Relaxed crystal structures

PdS2 (P21/c), relaxed in r2SCAN+rVV10:
{"group": "P2_1/c", "cell": {"a": 3.982, "b": 5.441, "c": 5.551, "beta": 107.62}, "sites": [["Pd", "2a", 0, 0, 0], ["S", "4e", 0.1682, 0.6035, 0.1464]]}

PdS2 (P21/c), relaxed in r2SCAN+rVV10:
{"group": "P2_1/c", "cell": {"a": 11.348, "b": 5.467, "c": 5.559, "beta": 95.9}, "sites": [["Pd", "2a", 0, 0, 0], ["Pd", "4e", 0.3309, -0.0009, 0.5641], ["S", "4e", 0.0552, 0.6046, 0.9013], ["S", "4e", 0.2767, 0.1046, 0.943], ["S", "4e", 0.3878, 0.6042, 0.6868]]}

PdS2 (C2/c), relaxed in r2SCAN+rVV10:
{"group": "I2/a", "cell": {"a": 6.434, "b": 4.063, "c": 8.223, "beta": 92.17}, "sites": [["Pd", "4d", 0.25, 0.25, 0.25], ["S", "8f", 0.4523, 0.6401, 0.3972]]}

PdS (P42/mmc), relaxed in r2SCAN+rVV10:
{"group": "P4_2/mmc", "cell": {"a": 3.472, "c": 6.173}, "sites": [["Pd", "2c", 0, 0.5, 0], ["S", "2e", 0, 0, 0.25]]}

Pd2S3 (Pmmn), relaxed in r2SCAN+rVV10:
{"group": "Pmmn", "origin": 2, "cell": {"a": 5.851, "b": 6.228, "c": 5.688}, "sites": [["Pd", "4c", 0, 0, 0], ["S", "2b", 0.25, 0.75, 0.1875], ["S", "4f", 0.0695, 0.25, 0.2958]]}
